Relaxed structures: Fd-3m ZnFe2O4(100) on F-43m InP(100)

1 cell of ZnFe2O4(100) on 2 of InP(100), with [01-1] along [001]; the film is strained by −0.6% and −1.5% in the plane and +1.3% along its normal. The learned potential PET-MAD placed the film on the substrate, for up to three pairs of terminations. DFT then relaxed up to 6 Å on each side of the interface, with the rest of the substrate held and the rest of the film rigid, and the same atoms of each slab alone.

The interface (22 Fe, 16 In, 44 O, 16 P and 11 Zn atoms), relaxed in r2SCAN+rVV10:
109
Lattice="4.162 4.162 0 -4.162 4.162 0 0 0 60.48" pbc="T T F"
P 0.004 6.188 6.512
In -1.606 6.25 8.334
In 1.603 6.253 8.344
P -2.086 4.17 9.745
P 2.081 4.167 9.742
In -0.003 0.025 11.241
In -0.002 4.137 11.237
P 0 2.081 12.705
P 0 6.243 12.705
In -2.081 2.081 14.177
In 2.081 2.081 14.177
P -2.081 4.162 15.648
P 2.081 4.162 15.648
In 0 0 17.12
In 0 4.162 17.12
P 0 2.081 18.591
P 0 6.243 18.591
In -2.081 2.081 20.063
In 2.081 2.081 20.063
P -2.081 4.162 21.534
P 2.081 4.162 21.534
In 0 0 23.006
In 0 4.162 23.006
P 0 2.081 24.477
P 0 6.243 24.477
In 2.09 6.191 25.919
In 2.074 2.148 25.964
P -2.088 4.142 27.294
P 2.024 4.207 27.512
In -4.104 4.117 28.824
In -0.17 3.981 28.928
P 0.454 1.987 30.221
O 0.136 6.669 30.201
O -1.479 4.206 30.642
Fe -1.488 5.997 30.883
Zn -2.784 3.169 31.666
Fe 0.322 2.261 32.612
O 0.556 4.139 32.728
O -1.694 6.425 32.719
O -3.894 4.344 32.835
O -1.666 2.077 32.861
Fe 2.41 4.258 32.989
Zn -0.553 5.295 33.851
O 0.318 2.117 34.774
Fe -1.644 2.249 34.915
Fe -3.717 4.321 34.852
O 2.566 4.362 34.886
O -1.736 4.233 34.983
O 0.511 6.463 34.995
Zn 1.412 3.214 35.978
O -1.704 2.351 36.924
O -3.702 4.179 36.923
Fe -1.664 4.306 37.016
Fe 0.417 6.386 37.016
O 0.377 4.432 37.108
O -1.621 6.261 37.108
Zn -0.623 1.184 38.077
O -1.537 4.348 39.046
O 0.292 6.345 39.045
Fe 0.418 4.305 39.138
Fe -1.663 6.386 39.137
O 0.544 2.267 39.23
O 2.373 4.263 39.23
Zn -2.705 3.266 40.198
O 0.46 4.179 41.167
O -1.704 6.513 41.167
Fe 0.417 2.224 41.259
Fe 2.498 4.306 41.259
O -1.621 2.099 41.351
O -3.785 4.432 41.352
Zn -0.623 5.346 42.321
O 0.292 2.183 43.289
O 2.625 4.348 43.289
Fe -1.663 2.224 43.381
Fe -3.744 4.305 43.381
O -1.789 4.263 43.473
O 0.544 6.429 43.473
Zn 1.457 3.266 44.442
O -1.704 2.351 45.411
O -3.702 4.179 45.41
Fe -1.664 4.306 45.503
Fe 0.417 6.386 45.503
O 0.377 4.432 45.596
O -1.621 6.261 45.595
Zn -0.623 1.184 46.564
O -1.537 4.348 47.533
O 0.292 6.345 47.532
Fe 0.418 4.305 47.625
Fe -1.663 6.386 47.624
O 0.544 2.267 47.717
O 2.373 4.263 47.717
Zn -2.693 3.256 48.64
O 0.513 4.204 49.618
O -1.76 6.485 49.614
Fe 0.414 2.237 49.713
Fe 2.511 4.301 49.696
O -3.82 4.416 49.747
O -1.568 2.118 49.771
Zn -0.674 5.299 50.746
Fe -1.711 2.203 51.728
Fe -3.669 4.307 51.678
O 2.67 4.417 51.673
O 0.298 2.113 51.752
O -1.784 4.103 51.878
O 0.47 6.514 51.926
Zn 1.51 3.282 52.975
Fe -0.246 5.655 53.673
O 1.202 4.816 54.022
O -1.82 6.174 54.04

The strained slab of Fd-3m ZnFe2O4(100) alone (22 Fe, 44 O and 11 Zn atoms), relaxed in r2SCAN+rVV10:
77
Lattice="4.162 4.162 0 -4.162 4.162 0 0 0 38.4" pbc="T T F"
O -1.703 4.396 7.333
O 0.505 6.349 7.305
Fe -0.613 5.4 8.18
Zn -2.7 3.297 8.459
O 0.455 4.254 9.519
O -1.738 6.445 9.499
O -1.543 2.171 9.694
Fe 0.468 2.289 9.732
Fe 2.458 4.334 9.722
O -3.868 4.424 9.707
Zn -0.649 5.356 10.844
Fe -1.661 2.224 11.737
O 0.36 2.161 11.686
Fe -3.759 4.297 11.746
O 2.557 4.371 11.697
O -1.773 4.233 11.883
O 0.506 6.471 11.871
Zn 1.46 3.264 12.886
O -1.701 2.351 13.808
O -3.699 4.179 13.808
Fe -1.661 4.306 13.9
Fe 0.42 6.387 13.9
O 0.38 4.433 13.993
O -1.618 6.261 13.992
Zn -0.62 1.184 14.962
O -1.534 4.348 15.93
O 0.295 6.345 15.93
Fe 0.421 4.305 16.023
Fe -1.66 6.386 16.022
O 0.547 2.267 16.114
O 2.376 4.263 16.114
Zn -2.701 3.266 17.083
Fe 0.42 2.224 18.144
O 0.463 4.179 18.052
Fe 2.501 4.306 18.144
O -1.701 6.513 18.052
O -1.618 2.099 18.236
O -3.782 4.433 18.237
Zn -0.62 5.346 19.205
O 0.295 2.183 20.174
O 2.628 4.348 20.174
Fe -1.66 2.224 20.266
Fe -3.741 4.305 20.266
O -1.786 4.264 20.358
O 0.547 6.429 20.358
Zn 1.461 3.266 21.326
O -1.701 2.351 22.296
O -3.699 4.179 22.295
Fe -1.661 4.306 22.388
Fe 0.42 6.387 22.387
O 0.38 4.433 22.48
O -1.618 6.261 22.48
Zn -0.62 1.184 23.449
O -1.534 4.348 24.418
O 0.295 6.345 24.417
Fe 0.421 4.305 24.51
Fe -1.66 6.386 24.509
O 0.547 2.267 24.602
O 2.376 4.263 24.602
Zn -2.69 3.256 25.524
O 0.516 4.204 26.503
O -1.757 6.486 26.498
Fe 0.417 2.237 26.598
Fe 2.514 4.302 26.58
O -3.817 4.416 26.631
O -1.565 2.118 26.656
Zn -0.671 5.299 27.63
O 0.302 2.113 28.636
Fe -1.708 2.203 28.613
Fe -3.666 4.307 28.562
O 2.673 4.417 28.558
O -1.781 4.103 28.763
O 0.474 6.514 28.811
Zn 1.513 3.282 29.859
Fe -0.242 5.655 30.558
O 1.205 4.816 30.907
O -1.817 6.174 30.925

The interface (22 Fe, 16 In, 44 O, 16 P and 11 Zn atoms), relaxed in r2SCAN+rVV10:
109
Lattice="4.162 4.162 0 -4.162 4.162 0 0 0 61.44" pbc="T T F"
P 0.004 6.188 6.832
In -1.606 6.25 8.655
In 1.603 6.253 8.665
P -2.086 4.17 10.066
P 2.081 4.167 10.063
In -0.003 0.025 11.561
In -0.002 4.137 11.557
P 0 2.081 13.026
P 0 6.243 13.026
In -2.081 2.081 14.497
In 2.081 2.081 14.497
P -2.081 4.162 15.969
P 2.081 4.162 15.969
In 0 0 17.44
In 0 4.162 17.44
P 0 2.081 18.912
P 0 6.243 18.912
In -2.081 2.081 20.383
In 2.081 2.081 20.383
P -2.081 4.162 21.855
P 2.081 4.162 21.855
In 0 0 23.326
In 0 4.162 23.326
P 0 2.081 24.798
P 0 6.243 24.798
In 2.074 2.134 26.217
In 2.09 6.181 26.295
P -2.071 4.207 27.624
P 2.199 4.092 27.805
In -0.004 4.042 29.052
In -3.947 4.298 29.29
P -0.566 2.098 30.46
O 0.258 4.997 30.891
O -3.124 3.784 31.159
Fe 1.539 6.173 31.42
Zn 0.13 3.414 32.236
Fe -3.178 4.363 33.039
O 3.262 4.099 33.209
O 1.226 2.154 33.32
O 1.054 6.33 33.255
O -1.125 4.383 33.367
Fe -0.909 6.392 33.454
Zn 2.157 5.178 34.395
O -3.036 4.329 35.241
Fe 1.063 2.119 35.388
Fe -1.072 4.175 35.36
O -1.078 6.234 35.362
O -0.932 2.202 35.485
O 0.952 4.121 35.484
Zn 0.062 7.384 36.463
O 1.008 2.261 37.413
O -0.99 4.089 37.413
Fe -1.032 2.134 37.505
Fe 1.048 4.216 37.505
O 3.089 4.342 37.598
O 1.092 6.171 37.597
Zn -2.072 5.256 38.567
O -1.158 2.093 39.535
O 1.176 4.258 39.536
Fe 3.131 4.215 39.628
Fe 1.05 6.296 39.627
O -3.239 4.173 39.719
O -0.906 6.339 39.719
Zn 0.008 3.176 40.688
O 3.172 4.089 41.657
Fe -3.114 4.216 41.749
Fe -1.032 6.296 41.749
O 1.008 6.423 41.657
O 1.092 2.009 41.841
O -1.073 4.342 41.842
Zn 2.09 5.256 42.81
O -2.986 4.258 43.779
O -1.158 6.255 43.779
Fe 1.049 2.134 43.871
Fe -1.031 4.215 43.871
O -0.906 2.177 43.963
O 0.923 4.173 43.963
Zn 0.008 7.338 44.931
O 1.008 2.261 45.901
O -0.99 4.089 45.9
Fe -1.032 2.134 45.992
Fe 1.048 4.216 45.993
O 3.089 4.342 46.085
O 1.092 6.171 46.085
Zn -2.072 5.256 47.054
O -1.158 2.093 48.022
O 1.176 4.258 48.023
Fe 3.131 4.215 48.115
Fe 1.05 6.296 48.114
O -3.239 4.173 48.207
O -0.906 6.339 48.207
Zn -0.047 3.234 49.154
O 3.22 4.095 50.101
O 0.951 6.401 50.101
O 1.165 2.067 50.183
Fe -3.098 4.222 50.187
Fe -1.011 6.274 50.189
O -1.143 4.341 50.348
Zn 1.992 5.177 51.218
Fe 0.976 2.249 52.059
O -3.076 4.425 52.148
O -0.945 2.157 52.283
O -1.191 6.268 52.285
O 0.851 4.092 52.372
Fe -1.081 4.262 52.499
Zn -0.333 7.739 53.224
Fe -1.218 2.048 54.214
O -1.477 3.77 54.299
O 3.301 4.591 54.687

The strained slab of Fd-3m ZnFe2O4(100) alone (22 Fe, 44 O and 11 Zn atoms), relaxed in r2SCAN+rVV10:
77
Lattice="4.162 4.162 0 -4.162 4.162 0 0 0 38.4" pbc="T T F"
O 0.843 4.546 7.287
O -2.77 3.772 7.568
Fe 1.426 6.136 7.712
Zn 0.357 3.562 8.761
Fe -3.086 4.303 9.331
O 3.31 4.116 9.565
O 1.016 6.295 9.596
O 1.211 2.123 9.672
O -1.078 4.393 9.78
Fe -0.917 6.425 9.875
Zn 2.176 5.174 10.758
O -3.011 4.321 11.661
Fe 1.052 2.087 11.779
Fe -1.061 4.175 11.757
O -1.087 6.254 11.763
O -0.934 2.193 11.875
O 0.968 4.114 11.868
Zn 0.073 7.384 12.864
O 1.013 2.255 13.806
O -0.985 4.082 13.806
Fe -1.028 2.128 13.898
Fe 1.053 4.209 13.898
O 3.094 4.336 13.991
O 1.097 6.164 13.99
Zn -2.068 5.25 14.959
O -1.153 2.087 15.928
O 1.18 4.252 15.928
Fe 3.136 4.209 16.02
Fe 1.054 6.29 16.02
O -3.234 4.167 16.112
O -0.901 6.332 16.112
Zn 0.013 3.169 17.081
O 3.177 4.083 18.049
O 1.013 6.417 18.049
Fe -3.109 4.209 18.142
Fe -1.028 6.29 18.141
O 1.097 2.002 18.234
O -1.068 4.336 18.234
Zn 2.094 5.25 19.203
O -2.982 4.252 20.172
O -1.153 6.249 20.171
Fe 1.054 2.127 20.263
Fe -1.027 4.209 20.264
O -0.901 2.171 20.356
O 0.928 4.167 20.356
Zn 0.013 7.331 21.324
O 1.013 2.255 22.293
O -0.985 4.082 22.293
Fe -1.028 2.128 22.385
Fe 1.053 4.209 22.385
O 3.094 4.336 22.478
O 1.097 6.164 22.477
Zn -2.068 5.25 23.446
O -1.153 2.087 24.415
O 1.18 4.252 24.415
Fe 3.136 4.209 24.507
Fe 1.054 6.29 24.507
O -3.234 4.167 24.599
O -0.901 6.332 24.599
Zn -0.042 3.228 25.547
O 3.225 4.088 26.493
O 0.956 6.394 26.494
O 1.17 2.061 26.575
Fe -3.093 4.216 26.58
Fe -1.006 6.267 26.581
O -1.138 4.334 26.741
Zn 1.997 5.17 27.61
Fe 0.981 2.242 28.452
O -3.072 4.419 28.541
O -0.941 2.15 28.676
O -1.186 6.261 28.678
O 0.856 4.086 28.764
Fe -1.076 4.255 28.892
Zn -0.328 7.732 29.617
Fe -1.213 2.041 30.607
O -1.472 3.764 30.691
O 3.306 4.585 31.08

The interface (22 Fe, 16 In, 44 O, 16 P and 11 Zn atoms), relaxed in r2SCAN+rVV10:
109
Lattice="4.162 4.162 0 -4.162 4.162 0 0 0 60.48" pbc="T T F"
In -0.001 0.005 7.374
P 0.001 2.387 7.581
P 0.001 5.946 7.579
In -2.08 6.242 9.134
In 2.078 6.242 9.135
P -2.088 4.161 10.622
P 2.088 4.16 10.623
In 0 0 12.086
In 0 4.162 12.086
P 0 2.081 13.557
P 0 6.243 13.557
In -2.081 2.081 15.029
In 2.081 2.081 15.029
P -2.081 4.162 16.5
P 2.081 4.162 16.5
In 0 0 17.972
In 0 4.162 17.972
P 0 2.081 19.443
P 0 6.243 19.443
In -2.081 2.081 20.915
In 2.081 2.081 20.915
P -2.081 4.162 22.386
P 2.081 4.162 22.386
In 0 0 23.858
In 0 4.162 23.858
P -0.011 2.091 25.337
P 0.033 6.223 25.317
In -2.05 6.178 26.754
In 2.08 6.143 26.853
P -2.486 4.104 28.227
P 2.269 4.078 28.393
In -0.132 4.03 29.025
O 0.049 2.047 29.717
Fe -2.306 5.996 29.792
O -0.388 6.006 29.797
Zn 3.1 4.921 30.598
O -0.282 3.952 31.662
O -2.209 5.78 31.709
Fe -0.088 5.898 31.661
O 1.896 5.993 31.801
O -0.046 7.929 31.843
Fe -2.16 3.841 31.937
Zn 0.79 2.78 32.786
O -2.327 3.717 33.841
O -0.081 5.969 33.756
Fe -0.225 7.951 33.841
Fe 1.887 5.855 33.867
O -0.27 1.628 33.966
O 1.95 3.865 33.953
Zn -1.188 4.871 34.945
O 2.02 5.825 35.892
O -0.315 7.989 35.892
Fe -0.188 1.704 35.984
Fe 1.893 3.785 35.984
O -0.061 3.745 36.077
O -2.395 5.909 36.076
Zn 0.852 6.907 37.045
O -0.146 1.831 38.014
O 1.851 3.659 38.014
Fe -0.189 3.786 38.106
Fe -2.27 5.867 38.106
O -2.227 3.912 38.198
O -0.23 5.74 38.198
Zn 2.934 4.825 39.167
O -0.315 3.827 40.136
O -2.143 5.825 40.136
Fe -2.269 3.785 40.228
Fe -0.188 5.866 40.228
O 1.767 5.909 40.32
O -0.062 7.907 40.321
Zn 0.852 2.745 41.289
O -2.311 3.659 42.257
Fe 1.892 5.867 42.349
O -0.146 5.993 42.258
Fe -0.189 7.948 42.35
O -0.23 1.579 42.442
O 1.935 3.912 42.442
Zn -1.228 4.825 43.41
O 2.02 5.825 44.379
O -0.315 7.989 44.379
Fe -0.188 1.704 44.471
Fe 1.893 3.785 44.471
O -0.061 3.745 44.564
O -2.395 5.909 44.563
Zn 0.852 6.907 45.533
O -0.146 1.831 46.501
O 1.851 3.659 46.501
Fe -0.189 3.786 46.594
Fe -2.27 5.867 46.593
O -2.227 3.912 46.685
O -0.23 5.74 46.685
Zn 2.992 4.771 47.633
O -0.309 3.876 48.58
O -2.165 5.768 48.58
Fe -2.292 3.806 48.668
Fe -0.182 5.882 48.666
O 1.826 5.982 48.661
O -0.063 7.837 48.827
Zn 0.773 2.647 49.697
Fe 2.007 5.793 50.538
O 0.022 5.903 50.627
O -2.298 3.627 50.764
O 1.915 3.872 50.762
O -0.312 1.506 50.85
Fe -0.142 7.899 50.978
Zn -0.827 4.484 51.703
Fe 1.806 3.6 52.693
O -0.634 7.503 52.778
O 0.187 3.957 53.166
